Relaxed structures from a DFT study of these cases:
- an O vacancy with added NH near the interface of amorphous HfO2 on amorphous In2O3
- an O vacancy near the interface of amorphous HfO2 on amorphous In2O3

They can include metastable forms and reference structures, such as a clean host or a free molecule. Learned potentials proposed many of the starting structures, and made any amorphous part.

A periodic cell (HHf40In52NO157, charge +3, net moment 1 μB), relaxed in r2SCAN:
251
Lattice="11 0 0 0 11 0 0 0 26.2338" pbc="T T T"
O 10.872 9.462 0.022
Hf 7.709 8.127 0.21
Hf 5.567 5.464 0.336
O 9.516 7.149 0.308
O 5.838 9.466 0.261
O 10.965 4.537 0.455
In 1.832 5.607 0.502
In 9.786 0.184 0.619
O 1.067 0.77 0.558
O 3.874 6.425 0.582
O 7.717 0.865 0.732
O 2.699 3.627 0.983
O 2.711 9.549 1.193
In 0.746 2.791 1.264
In 5.744 0.33 1.392
In 4.371 8.285 1.416
O 3.786 1.226 1.587
O 6.476 7.202 1.66
O 8.632 9.355 1.674
O 9.894 1.944 1.86
In 10.646 8.357 1.905
In 7.929 2.864 2.029
O 5.579 4.587 2.112
O 1.466 7.193 2.094
In 2.129 0.14 2.459
O 6.108 2.002 2.645
In 4.188 3.036 2.686
O 1.076 5.057 2.862
O 8.243 4.732 3.006
O 0.194 10.199 3.06
O 1.387 2.027 3.213
O 5.603 10.15 3.234
In 7.463 9.161 3.349
O 4.267 7.514 3.419
In 6.49 5.932 3.452
In 10.122 5.386 3.563
O 10.036 7.501 3.76
In 10.308 1.45 3.883
In 2.458 6.46 3.863
O 8.272 2.017 4.092
O 3.512 4.491 4.156
O 7.169 7.555 4.521
O 2.654 10.572 4.505
In 6.344 0.949 4.562
O 4.34 1.98 4.645
O 10.483 3.484 4.638
In 1.596 3.633 4.625
In 4.233 9.072 4.868
O 7.877 10.438 4.931
In 0.766 9.581 5.024
O 2.239 8.068 5.301
O 6.413 4.99 5.412
In 8.282 3.599 5.48
O 9.235 5.49 5.629
O 1.33 5.585 5.585
O 10.716 0.497 5.671
In 8.948 7.519 5.693
In 4.804 3.685 5.809
In 3.187 0.869 6.132
O 6.69 2.373 6.222
O 5.084 10.68 6.188
O 1.832 2.593 6.429
O 10.346 8.916 6.474
In 8.987 10.586 6.639
O 4.604 7.897 6.66
In 10.777 4.945 6.953
In 2.622 6.749 7.028
In 6 6.305 7.136
O 4.154 5.174 7.207
O 7.535 7.858 7.21
O 9.65 3.116 7.368
In 0.327 1.594 7.51
O 4.204 2.311 7.478
O 1.87 10.915 7.612
In 5.985 1.31 7.854
In 5.728 9.293 7.885
O 7.404 10.733 8.069
O 1.528 5.044 8.164
O 10.018 6.449 8.229
O 10.112 0.12 8.387
In 2.917 3.605 8.459
O 7.261 5.116 8.611
O 1.66 7.707 8.591
In 0.383 9.317 8.568
O 4.697 10.911 9.041
In 8.245 7.152 9.101
O 5.926 7.609 9.16
O 1.475 2.187 9.348
In 8.699 3.48 9.274
In 2.658 0.38 9.604
O 6.628 2.334 9.584
In 0.581 6.107 9.669
O 9.574 8.832 9.69
O 10.365 4.403 10.031
In 8.639 10.801 9.972
O 4.054 4.288 10.067
In 6.034 4.356 10.146
O 1.358 10.004 10.437
O 9.312 1.83 10.609
O 6.722 10.02 10.825
In 5.575 0.79 10.869
In 0.305 2.874 11.076
O 7.932 7.256 11.221
In 5.72 8.098 11.164
O 3.612 1.248 11.306
O 7.739 4.243 11.321
O 3.587 7.441 11.331
O 1.61 4.651 11.512
O 0.493 7.133 11.459
In 3.514 5.4 11.745
In 9.709 8.281 11.802
O 5.706 5.969 11.873
In 1.989 8.644 11.877
O 9.071 10.314 12.032
In 8.284 2.563 12.425
O 6.704 1.214 12.512
O 0.948 1.634 12.762
In 7.862 5.77 12.773
H 5.503 6.109 12.821
O 10.178 3.732 12.892
In 3.03 2.292 13.035
In 0.268 5.514 12.972
O 4.377 3.871 13.092
O 5.851 8.771 13.159
In 7.26 10.313 13.235
O 0.233 9.038 13.278
O 9.552 6.814 13.429
In 10.473 10.968 13.394
O 3.157 9.246 13.503
O 9.279 1.583 14.025
O 7.225 3.491 14.189
O 1.593 3.985 14.235
N 4.209 6.205 14.288
O 6.624 6.005 14.48
O 3.7 1.102 14.614
Hf 0.124 2.679 14.611
O 8.834 9.401 14.631
Hf 4.579 8.35 14.716
O 0.827 6.463 14.77
In 2.269 10.535 14.84
Hf 5.402 4.231 14.87
Hf 10.484 8.064 15.132
O 6.922 0.379 15.159
O 0.507 0.584 15.158
Hf 7.982 2.208 15.647
Hf 2.425 5.473 15.592
O 9.689 3.647 15.673
O 1.248 8.889 15.695
O 6.308 8.504 15.766
O 3.597 3.824 15.937
O 3.902 9.823 16.087
Hf 4.968 0.683 16.229
O 9.173 6.518 16.215
O 3.39 7.216 16.222
O 5.934 2.611 16.29
Hf 7.159 6.86 16.469
Hf 8.095 10.06 16.486
O 9.169 0.819 16.602
O 0.912 2.483 16.611
O 5.759 5.33 16.685
O 10.036 9.281 16.883
Hf 9.396 4.755 17.312
Hf 0.113 0.803 17.422
O 1.779 5.075 17.392
Hf 2.278 8.538 17.376
O 8.068 3.231 17.513
O 6.273 10.735 17.49
O 3.675 1.192 17.651
Hf 2.592 3.095 17.698
O 7.81 8.356 17.768
O 1.527 10.413 17.869
Hf 6.282 4 18.052
O 0.697 7.486 18.119
O 7.659 5.636 18.263
O 4.422 3.481 18.564
O 10.636 4.476 18.787
Hf 9.948 8.619 18.842
O 8.519 10.354 18.81
O 10.088 1.572 19.045
O 1.507 1.67 18.961
Hf 6.59 9.667 19.132
O 3.188 9.039 19.174
Hf 2.942 0.139 19.398
Hf 1.226 5.841 19.404
O 5.843 7.834 19.379
O 2.143 3.894 19.65
O 3.165 6.277 19.586
O 9.067 7.204 19.916
O 4.974 10.693 19.928
Hf 0.243 2.935 20.148
O 6.156 4.471 20.112
Hf 7.154 6.409 20.249
O 10.531 9.905 20.261
Hf 8.955 0.587 20.43
Hf 4.11 3.664 20.544
Hf 4.04 7.685 20.523
O 7.217 1.786 20.593
O 0.514 7.424 20.65
O 3.691 1.695 20.775
O 7.214 10.222 21.055
O 0.3 4.905 21.197
O 1.955 10.731 21.213
O 8.455 5.122 21.293
O 9.594 2.476 21.352
Hf 5.643 0.763 21.546
O 5.485 6.662 21.529
Hf 7.473 3.476 21.837
Hf 0.862 9.091 21.755
Hf 9.914 6.519 21.856
O 1.107 2.455 21.995
O 3.212 4.71 22.002
O 7.818 7.567 22.016
O 2.794 8.057 22.062
O 5.39 2.838 22.161
O 9.336 0.105 22.375
O 10.027 8.507 22.658
O 4.267 10.914 22.737
Hf 2.481 1.042 22.83
Hf 8.062 9.541 22.89
Hf 1.334 4.422 23.028
O 6.478 4.771 23.203
O 0.67 6.438 23.22
Hf 10.247 1.759 23.289
Hf 6.491 6.788 23.4
O 6.797 0.307 23.507
O 8.237 2.776 23.526
Hf 4.466 4.369 23.624
O 6.173 8.818 23.648
O 0.821 0.558 23.807
O 3.017 2.791 23.822
O 1.17 9 23.85
O 9.233 6.254 23.921
O 10.792 3.619 24.037
O 4.572 6.405 24.001
Hf 2.638 7.286 24.019
O 2.503 5.197 24.535
Hf 5.035 10.283 24.534
Hf 10.481 7.84 24.705
O 8.592 8.993 24.811
O 3.138 0.383 24.888
O 9.368 1.096 25.021
O 3.541 8.876 24.952
Hf 7.439 1.75 25.091
In 9.399 4.694 25.319
O 6.895 6.536 25.44
O 4.986 3.861 25.525
O 5.491 1.108 25.573
O 1.288 7.333 25.64
Hf 1.795 10.034 25.581
In 3.577 2.204 25.866
O 7.834 3.576 26.187

A periodic cell (HHf40In52NO157, charge +3, net moment 1 μB), relaxed in r2SCAN:
251
Lattice="11 0 0 0 11 0 0 0 26.2338" pbc="T T T"
O 10.869 9.472 0.023
Hf 7.709 8.137 0.194
Hf 5.602 5.444 0.331
O 9.515 7.15 0.296
O 5.841 9.468 0.265
O 10.967 4.545 0.466
In 1.845 5.604 0.468
In 9.782 0.196 0.612
O 1.065 0.771 0.574
O 3.901 6.401 0.581
O 7.712 0.887 0.735
O 2.699 3.626 0.99
O 2.707 9.538 1.2
In 0.746 2.798 1.282
In 5.741 0.333 1.393
In 4.369 8.274 1.382
O 3.782 1.223 1.59
O 6.51 7.192 1.66
O 8.641 9.368 1.658
O 9.898 1.945 1.874
In 10.651 8.35 1.889
In 7.93 2.856 2.043
O 5.6 4.572 2.113
O 1.451 7.144 2.087
In 2.129 0.129 2.466
O 6.111 1.995 2.658
In 4.197 3.029 2.686
O 1.076 5.015 2.888
O 8.234 4.686 3.133
O 0.208 10.164 3.079
O 1.38 2.009 3.231
O 5.611 10.149 3.231
In 7.466 9.154 3.32
O 4.284 7.493 3.392
In 6.455 5.942 3.455
In 10.141 5.368 3.596
O 9.987 7.473 3.718
In 2.475 6.436 3.842
In 10.311 1.424 3.9
O 8.283 1.976 4.095
O 3.524 4.49 4.157
O 7.116 7.574 4.523
O 2.671 10.551 4.508
In 6.358 0.927 4.564
O 4.335 1.979 4.638
In 1.612 3.61 4.635
O 10.484 3.467 4.675
In 4.263 9.056 4.846
O 7.902 10.393 4.931
In 0.79 9.561 5.048
O 2.26 8.037 5.277
In 8.282 3.624 5.427
O 6.417 5.007 5.413
O 1.338 5.56 5.596
In 8.916 7.525 5.624
O 10.722 0.452 5.684
O 9.284 5.506 5.713
In 4.823 3.681 5.804
In 3.203 0.853 6.124
O 6.702 2.39 6.194
O 5.115 10.674 6.158
O 1.823 2.57 6.444
O 10.362 8.841 6.486
O 4.623 7.894 6.643
In 8.999 10.526 6.651
In 10.824 4.862 6.983
In 2.648 6.717 6.997
In 6.015 6.307 7.141
O 4.174 5.162 7.219
O 7.601 7.825 7.228
O 4.221 2.289 7.44
O 9.662 3.077 7.387
In 0.323 1.556 7.523
O 1.88 10.884 7.601
In 6.018 1.321 7.827
In 5.727 9.299 7.889
O 7.418 10.725 8.069
O 1.565 5.005 8.174
O 10.122 0.071 8.398
In 2.941 3.55 8.458
O 10.034 6.197 8.505
O 1.628 7.654 8.536
O 7.262 5.13 8.59
In 0.392 9.292 8.598
O 4.714 10.919 8.98
O 5.908 7.611 9.139
In 8.197 7.14 9.154
In 8.653 3.447 9.263
O 1.47 2.149 9.359
O 6.653 2.353 9.549
In 2.672 0.327 9.586
O 9.571 8.78 9.68
In 0.825 6.067 9.788
O 10.344 4.461 9.945
In 8.647 10.767 9.984
O 4.047 4.088 10.107
In 6.033 4.437 10.163
O 1.391 9.94 10.423
O 9.361 1.839 10.586
In 5.618 0.775 10.803
O 6.696 9.969 10.822
In 0.329 2.859 11.076
O 7.883 7.298 11.237
In 5.643 7.984 11.19
O 3.649 1.087 11.289
O 7.808 4.246 11.281
O 3.498 7.366 11.317
O 1.59 4.704 11.44
O 0.466 7.148 11.498
O 5.682 5.862 11.734
In 3.578 5.298 11.769
In 9.681 8.26 11.829
In 1.971 8.634 11.942
O 9.051 10.301 12.032
In 8.293 2.579 12.401
O 6.724 1.21 12.461
In 7.687 5.808 12.745
O 1.041 1.692 12.78
O 10.223 3.707 12.802
In 3.11 2.158 12.974
In 0.232 5.531 13.005
O 4.359 3.765 13.122
O 5.8 8.72 13.179
In 7.173 10.283 13.185
O 0.204 9.031 13.311
H 4.887 6.231 13.381
O 9.486 6.78 13.432
O 3.14 9.22 13.556
In 10.293 10.871 13.595
O 9.285 1.63 14.012
O 7.202 3.49 14.154
N 4.276 6.23 14.208
O 1.531 4.126 14.253
O 3.701 1.067 14.628
Hf 0.169 2.705 14.568
O 6.678 5.999 14.574
O 8.816 9.444 14.613
O 0.838 6.543 14.772
Hf 4.547 8.345 14.806
Hf 5.397 4.252 14.856
In 2.244 10.535 14.862
O 6.903 0.39 15.139
O 0.5 0.612 15.168
Hf 10.469 8.044 15.159
Hf 7.975 2.229 15.62
O 9.694 3.668 15.627
Hf 2.463 5.572 15.581
O 1.205 8.928 15.738
O 6.315 8.523 15.792
O 3.585 3.889 15.928
O 3.875 9.852 16.139
Hf 4.952 0.706 16.242
O 9.179 6.541 16.243
O 5.921 2.636 16.281
O 3.36 7.29 16.319
Hf 7.149 6.86 16.497
Hf 8.058 10.079 16.488
O 9.155 0.83 16.58
O 0.92 2.521 16.588
O 5.727 5.352 16.722
O 9.987 9.284 16.87
Hf 9.41 4.756 17.281
Hf 0.104 0.862 17.419
O 1.764 5.126 17.371
Hf 2.237 8.576 17.421
O 8.067 3.252 17.478
O 6.262 10.761 17.494
O 3.655 1.235 17.651
Hf 2.578 3.166 17.678
O 7.797 8.378 17.803
O 1.486 10.468 17.896
Hf 6.277 4.011 18.05
O 0.648 7.519 18.14
O 7.666 5.64 18.268
O 4.412 3.505 18.563
O 10.63 4.492 18.781
Hf 9.898 8.649 18.83
O 8.495 10.397 18.808
O 10.069 1.607 19.046
O 1.49 1.731 18.955
Hf 6.571 9.7 19.143
O 3.154 9.09 19.213
Hf 2.92 0.193 19.394
Hf 1.204 5.873 19.399
O 5.826 7.866 19.388
O 2.134 3.94 19.65
O 3.141 6.321 19.578
O 9.069 7.213 19.923
O 4.96 10.743 19.919
Hf 0.231 2.969 20.15
O 6.148 4.49 20.112
Hf 7.149 6.429 20.236
O 10.496 9.92 20.267
Hf 8.947 0.613 20.433
Hf 4.095 3.697 20.538
Hf 4.026 7.713 20.523
O 7.206 1.812 20.597
O 0.521 7.438 20.677
O 3.671 1.731 20.785
O 7.196 10.25 21.063
O 0.281 4.928 21.202
O 1.927 10.775 21.215
O 8.436 5.15 21.303
O 9.581 2.502 21.358
Hf 5.626 0.796 21.542
O 5.476 6.675 21.522
Hf 0.847 9.121 21.748
Hf 7.462 3.502 21.84
Hf 9.905 6.542 21.855
O 1.094 2.486 22.001
O 3.198 4.736 22.007
O 7.807 7.598 22.012
O 2.793 8.092 22.069
O 5.378 2.865 22.163
O 9.324 0.132 22.383
O 10.022 8.53 22.662
O 4.258 10.936 22.738
Hf 2.464 1.064 22.832
Hf 8.057 9.564 22.891
Hf 1.321 4.444 23.028
O 6.468 4.789 23.214
O 0.665 6.459 23.235
Hf 10.236 1.788 23.292
Hf 6.476 6.808 23.382
O 6.79 0.332 23.522
O 8.224 2.806 23.537
Hf 4.456 4.385 23.622
O 6.172 8.838 23.656
O 0.806 0.589 23.815
O 3.009 2.808 23.827
O 1.168 9.026 23.848
O 9.229 6.275 23.92
O 10.782 3.646 24.046
O 4.558 6.425 23.987
Hf 2.636 7.308 24.009
O 2.496 5.213 24.541
Hf 5.03 10.304 24.529
Hf 10.483 7.856 24.697
O 8.598 9.018 24.811
O 3.128 0.391 24.89
O 9.357 1.131 25.03
O 3.545 8.886 24.962
Hf 7.427 1.774 25.093
In 9.397 4.724 25.33
O 6.888 6.554 25.427
O 4.986 3.861 25.519
O 5.483 1.117 25.583
O 1.296 7.362 25.645
Hf 1.794 10.037 25.588
In 3.569 2.21 25.866
O 7.817 3.62 26.215

A periodic cell (HHf40In52NO157, charge +4), relaxed in r2SCAN:
251
Lattice="11 0 0 0 11 0 0 0 26.2338" pbc="T T T"
O 10.887 9.475 0.021
Hf 7.712 8.139 0.211
Hf 5.627 5.448 0.347
O 9.52 7.151 0.287
O 5.843 9.465 0.26
O 10.991 4.55 0.464
In 1.868 5.608 0.46
O 3.926 6.416 0.537
In 9.793 0.199 0.623
O 1.075 0.792 0.578
O 7.719 0.891 0.743
O 2.711 3.642 1.003
O 2.729 9.572 1.173
In 0.757 2.83 1.349
In 5.745 0.329 1.396
In 4.361 8.274 1.388
O 3.79 1.24 1.593
O 6.518 7.176 1.653
O 8.661 9.364 1.658
O 9.903 1.947 1.879
In 10.694 8.326 1.89
In 7.933 2.857 2.046
O 5.579 4.575 2.126
O 1.438 7.079 2.052
In 2.139 0.127 2.468
O 6.115 1.989 2.668
In 4.191 3.034 2.706
O 1.009 4.864 2.947
O 8.209 4.692 3.111
O 0.215 10.161 3.075
O 5.621 10.133 3.224
O 1.387 1.976 3.259
In 7.493 9.159 3.329
O 4.274 7.467 3.383
In 6.436 5.948 3.469
In 10.102 5.371 3.598
O 10 7.477 3.729
In 2.421 6.423 3.812
In 10.303 1.387 3.892
O 8.277 1.982 4.095
O 3.493 4.487 4.172
O 7.135 7.575 4.52
O 2.684 10.536 4.503
In 6.342 0.918 4.571
O 4.336 1.979 4.646
O 10.448 3.427 4.672
In 1.581 3.596 4.666
In 4.258 9.031 4.837
O 7.912 10.416 4.927
In 0.797 9.563 5.051
O 2.25 8.022 5.266
O 6.4 5.004 5.421
In 8.27 3.613 5.45
O 1.306 5.563 5.598
O 10.727 0.455 5.685
O 9.256 5.494 5.683
In 8.928 7.522 5.65
In 4.802 3.683 5.817
In 3.207 0.842 6.124
O 5.122 10.665 6.148
O 6.694 2.384 6.193
O 1.836 2.558 6.447
O 10.36 8.86 6.485
O 4.613 7.883 6.637
In 9.001 10.544 6.655
In 10.782 4.923 7.011
In 2.639 6.709 6.994
In 6.009 6.305 7.144
O 4.171 5.157 7.245
O 7.567 7.859 7.212
O 9.656 3.096 7.384
In 0.33 1.567 7.524
O 4.216 2.288 7.457
O 1.882 10.865 7.579
In 6.019 1.325 7.83
In 5.742 9.294 7.857
O 7.424 10.736 8.082
O 1.559 5.004 8.169
O 10.133 0.083 8.394
O 10.058 6.37 8.388
In 2.947 3.561 8.491
O 7.277 5.137 8.594
O 1.656 7.655 8.561
In 0.373 9.268 8.577
O 4.728 10.905 8.973
In 8.231 7.154 9.116
O 5.917 7.62 9.136
In 8.676 3.456 9.281
O 1.502 2.126 9.357
In 2.678 0.297 9.555
O 6.645 2.363 9.556
O 9.556 8.821 9.694
In 0.727 6.047 9.756
O 10.415 4.348 9.963
In 8.659 10.789 9.986
O 4.044 4.101 10.153
In 6.031 4.45 10.157
O 1.369 9.943 10.406
O 9.337 1.809 10.601
In 5.619 0.788 10.784
O 6.69 9.981 10.859
In 0.354 2.837 11.079
O 7.888 7.296 11.22
In 5.651 7.992 11.177
O 3.649 1.035 11.28
O 7.812 4.245 11.278
O 3.516 7.405 11.316
O 1.607 4.721 11.468
O 0.446 7.15 11.476
O 5.689 5.872 11.748
In 3.578 5.332 11.822
In 9.671 8.274 11.814
In 1.947 8.638 11.912
O 9.024 10.305 12.055
In 8.299 2.569 12.39
O 6.695 1.224 12.476
In 7.691 5.806 12.725
O 1.069 1.715 12.795
O 10.214 3.7 12.826
In 3.147 2.126 12.945
In 0.236 5.527 12.972
O 4.37 3.743 13.134
O 5.764 8.716 13.182
In 7.14 10.281 13.177
O 0.177 9.019 13.312
O 9.483 6.773 13.428
H 4.91 6.234 13.454
O 3.072 9.205 13.569
In 10.253 10.842 13.632
O 9.276 1.622 14.015
O 7.192 3.465 14.144
N 4.186 6.22 14.183
O 1.49 4.159 14.279
O 3.707 1.052 14.623
Hf 0.159 2.701 14.558
O 6.721 5.934 14.578
O 8.777 9.407 14.619
O 0.844 6.573 14.739
Hf 4.504 8.319 14.783
Hf 5.385 4.244 14.858
In 2.228 10.545 14.873
O 6.902 0.374 15.139
Hf 10.405 7.987 15.128
O 0.485 0.599 15.175
Hf 7.972 2.218 15.626
O 9.678 3.642 15.639
Hf 2.462 5.563 15.551
O 6.264 8.469 15.794
O 1.153 8.899 15.758
O 3.578 3.88 15.925
O 3.842 9.842 16.139
Hf 4.944 0.696 16.242
O 9.181 6.51 16.23
O 5.915 2.628 16.272
O 3.309 7.307 16.297
Hf 7.139 6.837 16.488
Hf 8.053 10.078 16.485
O 9.16 0.81 16.579
O 0.926 2.523 16.581
O 5.709 5.35 16.727
O 9.99 9.222 16.85
Hf 9.403 4.738 17.292
Hf 0.108 0.887 17.428
O 1.769 5.131 17.367
O 8.056 3.233 17.487
Hf 2.26 8.582 17.46
O 6.262 10.742 17.485
O 3.655 1.228 17.651
Hf 2.578 3.181 17.679
O 7.813 8.375 17.771
O 1.475 10.465 17.872
Hf 6.273 4.007 18.054
O 0.666 7.532 18.165
O 7.667 5.633 18.264
O 4.413 3.493 18.565
O 10.636 4.494 18.784
O 8.516 10.386 18.8
Hf 9.927 8.643 18.851
O 10.069 1.622 19.045
O 1.495 1.733 18.957
Hf 6.586 9.704 19.147
O 3.172 9.115 19.216
Hf 2.937 0.212 19.407
Hf 1.214 5.87 19.4
O 5.847 7.869 19.372
O 3.141 6.361 19.549
O 2.145 3.947 19.652
O 9.068 7.226 19.92
O 4.981 10.748 19.924
O 6.148 4.491 20.111
Hf 0.235 2.975 20.161
Hf 7.154 6.423 20.242
O 10.514 9.929 20.269
Hf 8.954 0.618 20.438
Hf 4.109 3.69 20.543
Hf 4.039 7.725 20.523
O 7.218 1.816 20.598
O 0.513 7.445 20.679
O 3.677 1.728 20.789
O 7.219 10.255 21.059
O 0.292 4.932 21.206
O 1.931 10.784 21.217
O 8.452 5.147 21.289
O 9.591 2.503 21.364
O 5.484 6.691 21.507
Hf 5.646 0.796 21.56
Hf 7.474 3.504 21.845
Hf 0.855 9.133 21.758
Hf 9.907 6.545 21.862
O 1.105 2.489 22.002
O 3.214 4.747 21.994
O 7.817 7.591 22.017
O 2.796 8.106 22.056
O 5.387 2.864 22.166
O 9.338 0.138 22.384
O 10.024 8.538 22.66
O 4.263 10.939 22.736
Hf 2.479 1.075 22.836
Hf 8.064 9.572 22.895
Hf 1.343 4.437 23.029
O 6.474 4.807 23.193
O 0.703 6.479 23.207
Hf 10.242 1.796 23.307
Hf 6.475 6.826 23.389
O 6.794 0.343 23.511
O 8.232 2.81 23.54
Hf 4.466 4.4 23.621
O 6.173 8.854 23.639
O 0.822 0.601 23.831
O 3.009 2.831 23.82
O 1.169 9.043 23.849
O 9.27 6.279 23.919
O 10.79 3.66 24.043
O 4.556 6.447 23.951
Hf 2.645 7.327 24
O 2.513 5.226 24.533
Hf 5.038 10.314 24.534
Hf 10.474 7.887 24.701
O 8.595 9.024 24.815
O 3.147 0.426 24.885
O 3.535 8.911 24.95
O 9.361 1.128 25.034
Hf 7.436 1.787 25.106
In 9.415 4.743 25.35
O 6.9 6.559 25.416
O 5.001 3.874 25.512
O 5.496 1.124 25.586
O 1.277 7.333 25.619
Hf 1.796 10.088 25.575
In 3.58 2.235 25.874
O 7.825 3.63 26.216

A periodic cell (HHf40In52NO157, charge +4), relaxed in r2SCAN:
251
Lattice="11 0 0 0 11 0 0 0 26.2338" pbc="T T T"
O 7.728 3.746 0.02
Hf 7.703 8.144 0.233
Hf 5.783 5.366 0.335
O 9.529 7.181 0.279
O 5.779 9.412 0.299
O 10.971 4.584 0.423
O 4.03 6.319 0.428
In 1.863 5.639 0.462
In 9.765 0.239 0.636
O 1.012 0.848 0.551
O 7.671 0.928 0.727
O 2.702 3.661 0.961
O 2.726 9.698 1.076
In 4.128 8.2 1.255
In 5.685 0.293 1.411
In 0.731 2.893 1.385
O 3.749 1.256 1.577
O 6.676 7.001 1.583
O 8.644 9.404 1.626
In 10.798 8.293 1.831
O 9.873 1.984 1.908
In 7.884 2.835 2.049
O 1.648 7.215 1.972
O 5.613 4.511 2.113
In 2.102 0.141 2.448
O 6.088 1.948 2.672
In 4.201 3.016 2.678
O 1 4.714 2.881
O 0.221 10.114 3.033
O 8.204 4.641 3.165
O 1.321 1.918 3.279
O 4.344 7.418 3.283
In 7.505 9.199 3.298
O 5.627 10.152 3.27
In 6.339 5.986 3.427
In 10.14 5.317 3.53
In 2.408 6.362 3.694
O 10.063 7.429 3.657
In 10.273 1.417 3.943
O 8.249 1.939 4.09
O 3.519 4.469 4.12
O 7.121 7.593 4.455
O 2.691 10.501 4.475
In 6.346 0.897 4.583
O 4.315 1.945 4.63
In 1.618 3.543 4.603
In 4.279 8.995 4.753
O 10.443 3.42 4.854
O 7.941 10.383 4.931
In 0.807 9.495 4.978
O 2.29 7.975 5.169
In 8.164 3.68 5.282
O 6.345 5.012 5.341
O 1.332 5.543 5.492
In 8.926 7.525 5.529
O 9.213 5.509 5.638
O 10.746 0.393 5.683
In 4.796 3.636 5.784
In 3.229 0.785 6.102
O 5.135 10.637 6.138
O 6.692 2.409 6.195
O 1.861 2.514 6.428
O 10.387 8.784 6.45
O 4.614 7.87 6.591
In 9.027 10.479 6.647
In 10.807 4.765 6.763
In 2.639 6.656 6.871
In 5.988 6.297 7.042
O 7.558 7.869 7.126
O 4.148 5.135 7.151
O 4.239 2.221 7.437
In 0.35 1.497 7.506
O 9.838 3.046 7.585
O 1.918 10.784 7.587
In 5.733 9.301 7.807
In 6.068 1.325 7.864
O 1.5 4.936 8.074
O 7.455 10.71 8.06
In 2.884 3.483 8.361
O 7.26 5.144 8.436
O 9.855 5.922 8.423
O 10.173 10.991 8.396
O 1.65 7.598 8.454
In 0.468 9.279 8.507
In 8.231 7.155 8.967
O 4.761 10.849 9.012
O 5.914 7.672 9.14
O 1.541 2 9.315
In 9.099 3.932 9.306
In 0.623 6.1 9.53
In 2.752 0.218 9.566
O 9.649 8.709 9.642
O 6.552 2.221 9.666
O 4.114 4.145 9.873
In 6.128 4.3 9.928
In 8.685 10.767 9.959
O 1.509 9.756 10.399
O 9.456 1.758 10.537
O 10.764 4.424 10.481
O 6.799 10.018 10.845
In 5.582 0.753 10.881
In 0.426 2.514 11.067
O 7.916 4.156 11.107
O 7.996 7.114 11.096
In 6.027 8.007 11.171
O 3.598 1.015 11.344
O 0.543 6.929 11.453
O 5.761 5.809 11.552
In 3.81 4.92 11.724
In 9.691 8.161 11.721
O 2.002 3.868 11.809
In 1.859 8.556 12.036
O 9.035 10.218 12.085
In 8.394 2.461 12.235
O 3.22 6.787 12.421
O 6.722 1.26 12.548
In 7.636 5.566 12.644
In 0.446 5.173 12.703
O 0.888 1.391 12.881
O 10.176 3.581 12.931
In 2.945 2.182 12.954
O 5.782 8.793 13.115
O 4.481 3.582 13.174
O 0.074 8.857 13.219
In 7.209 10.346 13.273
O 9.137 6.801 13.444
O 2.998 9.291 13.57
In 10.344 10.797 13.589
N 3.423 6.533 13.825
O 9.169 1.562 14
O 7.214 3.981 14.135
O 4.834 6.203 14.137
O 1.457 3.964 14.347
O 0.609 6.41 14.551
O 3.656 1.146 14.657
Hf 0.044 2.603 14.658
Hf 4.478 8.249 14.692
Hf 5.248 4.199 14.898
Hf 10.073 7.712 14.942
H 1.485 8.256 14.938
O 8.901 9.467 14.853
In 2.221 10.651 14.93
O 6.927 0.44 15.199
O 0.403 0.517 15.255
Hf 7.934 2.376 15.514
Hf 2.19 5.529 15.539
O 9.635 3.721 15.638
O 1.036 8.784 15.617
O 6.227 8.24 15.733
O 3.519 4.017 15.944
O 3.832 9.791 16.059
Hf 4.951 0.673 16.21
O 5.88 2.644 16.169
O 3.25 7.219 16.228
O 9.02 6.609 16.351
O 9.161 1.134 16.553
O 0.909 2.478 16.6
O 5.971 5.378 16.55
Hf 8.196 10.377 16.657
Hf 7.008 7.144 17.088
Hf 9.319 4.766 17.314
O 10.167 9.916 17.323
O 1.587 5.108 17.361
Hf 2.326 8.585 17.39
O 6.125 10.538 17.405
Hf 0.081 0.787 17.507
O 7.972 3.264 17.454
O 3.732 1.291 17.652
Hf 2.519 3.156 17.684
O 1.698 10.504 17.724
O 8.119 8.634 17.877
Hf 6.254 4.08 18.047
O 0.69 7.56 18.066
O 7.688 5.585 18.429
O 4.376 3.611 18.512
O 10.547 4.511 18.795
O 8.138 10.895 18.786
O 6.002 7.716 18.937
Hf 10.089 8.623 18.921
O 1.5 1.702 18.971
O 10.072 1.648 19.093
O 3.259 9.122 19.098
Hf 6.553 9.74 19.177
Hf 2.966 0.228 19.367
Hf 1.164 5.873 19.357
O 3.081 6.391 19.484
O 2.102 3.956 19.605
O 8.992 7.305 19.959
O 4.965 10.718 19.973
O 6.076 4.537 20.139
Hf 0.205 2.997 20.159
O 10.405 10.026 20.269
Hf 7.16 6.434 20.352
Hf 8.884 0.719 20.46
Hf 4.096 3.701 20.519
O 0.429 7.575 20.54
Hf 3.918 7.784 20.475
O 7.152 1.888 20.66
O 3.695 1.743 20.753
O 7.193 10.251 21.1
O 0.289 4.989 21.153
O 1.92 10.797 21.156
O 8.482 5.148 21.283
O 9.551 2.562 21.397
O 5.498 7.054 21.379
Hf 5.636 0.821 21.617
Hf 0.802 9.202 21.756
Hf 7.434 3.558 21.878
O 3.201 4.792 21.919
Hf 9.896 6.578 21.869
O 1.094 2.527 21.961
O 2.697 8.154 21.962
O 7.825 7.568 22.103
O 5.338 2.895 22.214
O 9.292 0.193 22.421
O 9.995 8.581 22.647
O 4.216 10.957 22.737
Hf 2.454 1.12 22.804
Hf 8.073 9.61 22.911
Hf 1.325 4.479 22.99
O 6.376 4.975 23.007
O 0.723 6.535 23.095
Hf 10.204 1.84 23.326
Hf 6.35 6.965 23.403
O 6.752 0.453 23.514
O 8.177 2.953 23.608
Hf 4.415 4.455 23.586
O 6.147 8.974 23.625
O 0.784 0.632 23.779
O 2.962 2.881 23.771
O 4.444 6.533 23.779
O 1.139 9.091 23.818
O 9.346 6.286 23.924
O 10.786 3.702 24.001
Hf 2.553 7.361 23.962
O 2.491 5.259 24.489
Hf 4.97 10.348 24.557
Hf 10.453 7.911 24.704
O 3.096 0.496 24.841
O 8.569 9.041 24.813
O 3.488 8.946 24.921
O 9.312 1.216 25.05
Hf 7.363 1.837 25.115
In 9.399 4.748 25.334
O 6.881 6.602 25.328
O 5.054 3.857 25.413
Hf 1.734 10.172 25.545
O 5.446 1.117 25.617
O 1.252 7.353 25.582
In 3.555 2.279 25.852
O 10.855 9.519 26.227
